Relaxed structures: Fd-3m Y2Ti2O7(110) on Fd-3m Ca2Nb2O7(110)

1 cell of Y2Ti2O7(110) on 1 of Ca2Nb2O7(110), with [1-10] along [1-10]; the film is strained by +3.3% and +3.3% in the plane and −2.1% along its normal. The learned potential PET-MAD placed the film on the substrate, for up to three pairs of terminations. DFT then relaxed up to 6 Å on each side of the interface, with the rest of the substrate held and the rest of the film rigid, and the same atoms of each slab alone.

The interface (20 Ca, 20 Nb, 154 O, 24 Ti and 24 Y atoms), relaxed in r2SCAN+rVV10:
242
Lattice="7.3645 0 0 0 10.415 0 0 0 53.76" pbc="T T F"
O 1.492 2.868 6.908
O 5.863 2.868 6.915
Nb 7.36 3.786 7.408
Ca 3.673 4.006 7.464
O 1.39 5.416 7.677
O 5.986 5.421 7.676
O 3.684 6.147 8.865
Ca 1.875 1.319 9.116
Ca 5.483 1.318 9.119
O 0 7.291 9.14
O 3.678 2.783 9.186
O 0.001 3.284 9.218
Nb 1.745 6.417 9.231
Nb 5.614 6.416 9.233
O 3.681 10.117 9.176
O 7.363 0.307 9.386
O 2.253 7.931 10.388
O 5.115 7.932 10.391
O 1.471 5.232 10.625
O 5.891 5.231 10.625
Nb 3.682 9.238 10.769
Ca 0.001 9.172 10.927
Nb 0 3.808 11.107
Ca 3.682 3.805 11.15
O 2.259 0.065 11.445
O 5.102 0.066 11.448
O 1.462 2.675 11.42
O 5.9 2.676 11.418
O 0 0.596 12.852
Nb 1.841 1.302 12.852
Nb 5.523 1.302 12.852
O 3.682 2.008 12.852
O 0 4.612 12.852
O 3.682 5.207 12.852
Ca 1.841 6.509 12.852
Ca 5.523 6.509 12.852
O 0 7.811 12.852
O 3.682 8.407 12.852
O 2.262 0 14.272
O 5.102 0 14.272
O 1.42 2.604 14.272
O 5.945 2.604 14.272
Nb 0 3.906 14.693
Ca 3.682 3.906 14.693
Ca 0 9.113 14.693
Nb 3.682 9.113 14.693
O 1.42 5.207 15.115
O 5.945 5.207 15.115
O 2.262 7.811 15.115
O 5.102 7.811 15.115
O 0 0 16.534
Ca 1.841 1.302 16.534
Ca 5.523 1.302 16.534
O 3.682 2.604 16.534
O 0 3.2 16.534
O 3.682 5.803 16.534
Nb 1.841 6.509 16.534
Nb 5.523 6.509 16.534
O 0 7.215 16.534
O 3.682 9.819 16.534
O 1.42 5.207 17.954
O 5.945 5.207 17.954
O 2.262 7.811 17.954
O 5.102 7.811 17.954
Nb 0 3.906 18.376
Ca 3.682 3.906 18.376
Ca 0 9.113 18.376
Nb 3.682 9.113 18.376
O 2.262 0 18.797
O 5.102 0 18.797
O 1.42 2.604 18.797
O 5.945 2.604 18.797
O 0.015 0.568 20.221
Nb 1.921 1.322 20.221
Nb 5.6 1.272 20.225
O 3.698 2.024 20.217
O 0.003 4.638 20.207
O 3.681 5.217 20.2
Ca 1.851 6.521 20.203
Ca 5.506 6.532 20.202
O 0 7.802 20.198
O 3.682 8.403 20.215
O 2.258 0.005 21.647
O 5.108 0 21.647
O 1.417 2.611 21.627
O 5.948 2.609 21.625
Ca 3.729 3.917 22.002
Nb 0.004 3.953 22.039
Ca 0.024 9.086 21.982
Nb 3.684 9.077 22.091
O 1.4 5.224 22.507
O 5.945 5.214 22.49
O 2.252 7.798 22.474
O 5.111 7.797 22.475
Ca 5.476 1.249 23.847
Ca 1.875 1.303 23.812
O 3.692 2.569 23.811
O 7.361 3.188 23.868
O 3.702 5.8 23.903
O 0.016 7.301 23.93
O 3.679 9.778 23.893
O 0.013 10.378 23.896
Nb 1.934 6.494 23.96
Nb 5.611 6.542 23.952
O 1.463 5.201 25.349
O 5.909 5.218 25.357
O 2.157 7.805 25.382
O 5.15 7.798 25.36
Ca 3.695 3.773 25.6
Y 0.133 9.212 25.625
Nb 7.358 3.706 25.739
Ti 3.695 9.23 25.738
O 1.441 2.541 26.097
O 5.932 2.545 26.123
O 2.228 10.361 26.087
O 5.117 10.376 26.082
O 0.026 4.695 27.448
Y 5.424 6.573 27.422
O 7.346 7.735 27.427
O 3.701 8.276 27.431
O 7.359 0.377 27.46
Ti 1.988 1.257 27.538
O 3.668 5.214 27.469
Y 1.769 6.364 27.467
Ti 5.617 1.125 27.551
O 3.689 1.988 27.56
O 1.441 2.537 28.878
O 5.875 2.518 28.919
O 2.154 10.343 28.929
O 5.21 10.303 28.918
Y 3.924 3.813 29.13
Ti 0.036 3.864 29.233
Ti 3.67 8.943 29.217
Y 0.129 9.088 29.151
O 5.871 5.128 29.518
O 1.405 5.181 29.543
O 2.188 7.732 29.503
O 5.083 7.687 29.522
Y 1.768 1.318 30.945
O 3.666 2.497 30.926
O 0.036 3.059 30.947
O 3.658 5.576 30.945
O 7.333 7.311 30.934
O 3.703 9.834 30.937
O 7.347 10.397 30.946
Y 5.427 1.121 30.956
Ti 1.972 6.368 30.965
Ti 5.659 6.476 30.951
O 1.485 5.132 32.37
O 5.857 5.13 32.368
O 2.177 7.739 32.368
O 5.167 7.739 32.367
Y 3.671 3.832 32.681
Ti 7.355 3.832 32.682
Ti 3.671 9.039 32.679
Y 7.353 9.038 32.679
O 1.485 2.533 32.995
O 5.86 2.532 32.995
O 2.172 10.337 32.993
O 5.168 10.338 32.992
O 7.354 0.4 34.425
Ti 1.83 1.226 34.424
Ti 5.513 1.227 34.424
O 3.671 2.055 34.422
O 7.352 4.641 34.424
O 3.672 5.173 34.424
Y 1.832 6.438 34.426
Y 5.513 6.436 34.425
O 7.354 7.699 34.425
O 3.674 8.234 34.424
O 1.484 2.531 35.855
O 5.86 2.531 35.856
O 2.175 10.338 35.855
O 5.167 10.34 35.857
Y 3.671 3.831 36.167
Ti 7.353 3.831 36.167
Ti 3.673 9.04 36.17
Y 7.353 9.04 36.169
O 1.486 5.131 36.48
O 5.855 5.129 36.481
O 2.178 7.739 36.482
O 5.168 7.74 36.482
Y 1.831 1.228 37.912
Y 5.514 1.23 37.913
O 3.672 2.492 37.912
O 7.356 3.026 37.912
O 3.672 5.608 37.912
Ti 1.831 6.435 37.912
Ti 5.512 6.434 37.911
O 7.354 7.262 37.91
O 3.67 9.848 37.911
O 7.355 10.38 37.911
O 1.485 5.132 39.344
O 5.857 5.13 39.342
O 2.177 7.739 39.343
O 5.167 7.739 39.342
Y 3.671 3.832 39.656
Ti 7.355 3.832 39.657
Ti 3.671 9.039 39.654
Y 7.353 9.038 39.654
O 1.485 2.533 39.97
O 5.86 2.532 39.969
O 2.172 10.337 39.968
O 5.168 10.338 39.967
O 7.353 0.493 41.325
O 3.707 5.255 41.344
Y 5.601 6.418 41.278
Ti 5.628 1.131 41.368
Ti 1.927 1.196 41.379
O 3.635 2.131 41.386
O 7.271 4.655 41.381
O 3.7 8.28 41.448
Y 2.03 6.732 41.459
O 0.013 7.779 41.497
O 1.443 2.562 42.785
O 5.84 2.559 42.799
O 2.183 10.404 42.833
O 5.127 10.399 42.834
Ti 7.314 3.715 42.964
Y 3.607 3.81 43
O 1.558 5.125 43.323
O 5.805 5.152 43.367
Y 7.338 8.902 43.525
Ti 3.678 9.233 43.489
O 2.209 7.837 43.689
O 5.14 7.931 43.876
Y 5.489 1.348 44.846
O 7.343 3.106 44.785
Ti 1.758 6.188 44.774
Ti 5.616 6.281 44.779
O 0.022 7.036 44.837
O 7.315 0.16 44.864
Y 1.762 1.356 44.86
O 3.628 2.741 44.868
O 3.678 5.723 44.906
O 3.635 10.261 45.002
O 1.501 5.116 46.276
O 5.821 5.279 46.334
Ti 0.002 3.631 46.5
Y 3.852 4.13 46.462
O 5.709 2.725 46.784
O 1.365 2.526 46.865

The strained slab of Fd-3m Y2Ti2O7(110) alone (84 O, 24 Ti and 24 Y atoms), relaxed in r2SCAN+rVV10:
132
Lattice="7.3645 0 0 0 10.415 0 0 0 34.56" pbc="T T F"
O 5.087 7.73 6.588
O 2.076 7.92 6.667
Ti 3.715 8.823 6.948
Y 0.214 9.332 6.986
O 2.181 0.039 7.17
O 5.232 10.326 7.166
O 0.001 5.059 8.45
O 0.037 0.464 8.577
O 3.667 5.357 8.594
Y 1.843 6.536 8.624
Y 5.482 6.569 8.584
O 7.351 7.932 8.579
Ti 1.968 1.049 8.72
Ti 5.475 0.985 8.654
O 3.72 1.808 8.655
O 3.706 8.3 8.668
O 5.947 2.677 9.572
O 1.49 2.645 9.767
Y 3.831 3.693 9.941
Ti 7.336 4.026 9.963
O 2.143 10.349 10.139
O 5.265 10.322 10.1
Y 7.349 9.034 10.429
Ti 3.684 8.909 10.482
O 5.834 5.136 10.598
O 1.408 5.228 10.631
O 2.198 7.767 10.647
O 5.172 7.74 10.656
Y 1.645 1.527 11.988
O 3.67 2.563 11.956
O 7.332 3.064 12.002
O 7.336 0.048 12.107
O 3.663 5.693 12.123
Ti 5.379 6.333 12.08
Ti 1.707 6.413 12.074
O 0.013 7.341 12.064
O 3.769 9.845 12.067
Y 5.447 1.21 12.179
O 1.488 5.129 13.48
O 5.859 5.127 13.478
O 2.18 7.735 13.479
O 5.169 7.735 13.478
Y 3.674 3.829 13.792
Ti 7.357 3.828 13.793
Ti 3.674 9.035 13.79
Y 7.356 9.035 13.79
O 1.488 2.529 14.105
O 5.863 2.528 14.105
O 2.175 10.333 14.104
O 5.171 10.335 14.103
O 7.356 0.396 15.535
Ti 1.832 1.223 15.535
Ti 5.516 1.224 15.535
O 3.674 2.051 15.533
O 7.355 4.637 15.534
O 3.675 5.169 15.534
Y 1.834 6.434 15.536
Y 5.515 6.432 15.535
O 7.357 7.696 15.535
O 3.676 8.23 15.535
O 1.487 2.528 16.965
O 5.862 2.528 16.966
O 2.177 10.334 16.965
O 5.17 10.336 16.968
Y 3.674 3.827 17.277
Ti 7.356 3.827 17.277
Ti 3.675 9.036 17.28
Y 7.356 9.036 17.279
O 1.488 5.127 17.59
O 5.857 5.125 17.591
O 2.181 7.736 17.593
O 5.17 7.737 17.593
Y 1.833 1.225 19.023
Y 5.517 1.227 19.024
O 3.674 2.488 19.023
O 7.358 3.023 19.022
O 3.674 5.604 19.023
Ti 1.833 6.431 19.022
Ti 5.514 6.43 19.022
O 7.356 7.259 19.02
O 3.673 9.845 19.022
O 7.357 10.377 19.022
O 1.488 5.129 20.455
O 5.859 5.127 20.453
O 2.18 7.735 20.454
O 5.169 7.735 20.453
Y 3.674 3.829 20.767
Ti 7.357 3.828 20.768
Ti 3.674 9.035 20.765
Y 7.356 9.035 20.765
O 1.488 2.529 21.08
O 5.863 2.528 21.08
O 2.175 10.333 21.079
O 5.171 10.335 21.078
O 7.355 0.489 22.435
Y 5.603 6.415 22.388
Ti 5.63 1.128 22.479
Ti 1.93 1.193 22.49
O 3.637 2.128 22.497
O 7.274 4.652 22.492
O 3.709 5.251 22.455
Y 2.032 6.729 22.57
O 0.015 7.776 22.607
O 3.703 8.276 22.559
O 1.446 2.559 23.895
O 5.842 2.555 23.91
O 2.185 10.401 23.943
O 5.129 10.396 23.945
Ti 7.317 3.711 24.074
Y 3.61 3.807 24.11
O 1.56 5.121 24.434
O 5.808 5.148 24.478
Y 7.341 8.898 24.636
Ti 3.681 9.23 24.6
O 2.212 7.833 24.8
O 5.143 7.927 24.986
O 7.346 3.103 25.896
Ti 1.76 6.184 25.884
Ti 5.619 6.277 25.89
O 0.025 7.032 25.948
O 7.317 0.157 25.975
Y 5.491 1.344 25.957
Y 1.764 1.352 25.97
O 3.63 2.737 25.978
O 3.68 5.719 26.016
O 3.637 10.257 26.112
O 1.504 5.112 27.387
O 5.823 5.275 27.444
Ti 0.004 3.627 27.61
Y 3.854 4.127 27.572
O 5.712 2.721 27.895
O 1.367 2.523 27.976
